Relaxed surfaces of CaLa2C (P-3m1)

Miller indices refer to the conventional cell with roughly a = 3.8 Å, c = 10.2 Å. A slab's termination, or an adsorbate's site, needn't be the most stable one. Unless it was free, the lattice is the bulk crystal's, which may come from another functional.

A (0001) slab (2 C, 2 Ca and 4 La atoms), relaxed in r2SCAN with the first 3 atoms held:
8
Lattice="3.7978 0 0 -1.8989 3.289 0 0 0 32.3711" pbc="T T F"
C 0 0 12.917
La 1.899 1.096 14.358
Ca 0 0 18.014
Ca 0 0 7.795
La 0 2.193 11.474
La 0 2.193 21.658
C 0 0 23.157
La 1.899 1.096 24.517

A (10-12) slab (6 C, 6 Ca and 12 La atoms), relaxed in r2SCAN:
24
Lattice="3.7978 0 0 0 12.1317 0 0 0 29.7377" pbc="T T F"
La 0 4.335 7.924
Ca 0 8.732 7.886
La 0 0.933 8.254
C 1.899 2.795 8.365
Ca 1.899 6.8 10.629
C 0 0.763 10.729
La 1.899 11.06 10.813
La 1.899 2.583 10.885
La 0 0.676 13.374
Ca 0 5.093 13.54
C 1.899 11.012 13.454
La 0 9.236 13.638
La 1.899 11.109 16.099
Ca 1.899 3.121 16.198
C 0 9.333 16.283
La 1.899 7.538 16.363
La 0 5.63 18.853
La 0 9.285 18.925
C 1.899 7.45 19.009
Ca 0 1.414 19.108
C 0 5.419 21.372
La 1.899 7.28 21.484
La 1.899 3.878 21.814
Ca 1.899 11.613 21.852

A (10-13) slab (14 C, 14 Ca and 28 La atoms), relaxed in r2SCAN:
56
Lattice="3.7978 0 0 0 28.3737 0 0 0 32.1825" pbc="T T F"
Ca 0 0.389 7.829
La 0 4.384 9.007
La 1.899 18.498 9.091
La 0 7.755 9.345
La 1.899 21.866 9.337
C 1.899 6.154 9.507
C 0 20.249 9.489
Ca 0 11.999 10.003
Ca 1.899 26.081 9.965
La 1.899 1.865 11.071
La 0 16.053 11.213
C 0 3.693 11.405
C 1.899 17.839 11.465
La 1.899 5.436 11.926
La 0 19.622 11.963
Ca 1.899 9.676 12.422
Ca 0 23.771 12.474
La 1.899 13.729 13.502
La 0 27.844 13.47
C 1.899 1.254 13.63
C 0 15.515 13.726
La 0 3.036 13.936
La 1.899 17.282 14.048
Ca 0 7.436 14.931
Ca 1.899 21.589 15.054
La 0 11.484 15.89
La 1.899 25.671 15.951
C 1.899 13.274 16.091
C 0 27.461 16.091
La 1.899 0.877 16.232
La 0 15.064 16.293
Ca 1.899 4.959 17.129
Ca 0 19.112 17.251
La 1.899 9.266 18.135
La 0 23.512 18.247
C 0 11.033 18.457
C 1.899 25.294 18.552
La 1.899 12.819 18.681
La 0 27.077 18.712
Ca 0 2.777 19.709
Ca 1.899 16.872 19.76
La 0 6.926 20.219
La 1.899 21.112 20.257
C 1.899 8.709 20.717
C 0 22.855 20.777
La 0 10.495 20.97
La 1.899 24.683 21.111
Ca 1.899 0.467 22.217
Ca 0 14.549 22.18
C 0 6.299 22.694
C 1.899 20.394 22.675
La 1.899 4.682 22.846
La 0 18.793 22.838
La 1.899 8.05 23.092
La 0 22.164 23.176
Ca 0 26.159 24.353

A (10-10) slab (5 C, 5 Ca and 10 La atoms), relaxed in r2SCAN:
20
Lattice="3.7978 0 0 0 10.1936 0 0 0 30.9886" pbc="T T F"
La 0 6.576 7.944
Ca 1.899 0.043 8.72
C 1.899 5.561 9.105
La 0 3.896 10.036
La 1.899 6.761 11.325
Ca 0 0.202 12.065
C 0 5.186 12.217
La 1.899 3.71 13.287
La 0 6.569 14.477
Ca 1.899 0 15.494
C 1.899 5.097 15.494
La 0 3.625 16.511
La 1.899 6.484 17.702
C 0 5.008 18.771
Ca 0 9.992 18.924
La 1.899 3.433 19.664
La 0 6.298 20.952
C 1.899 4.633 21.884
Ca 1.899 10.151 22.269
La 0 3.618 23.045
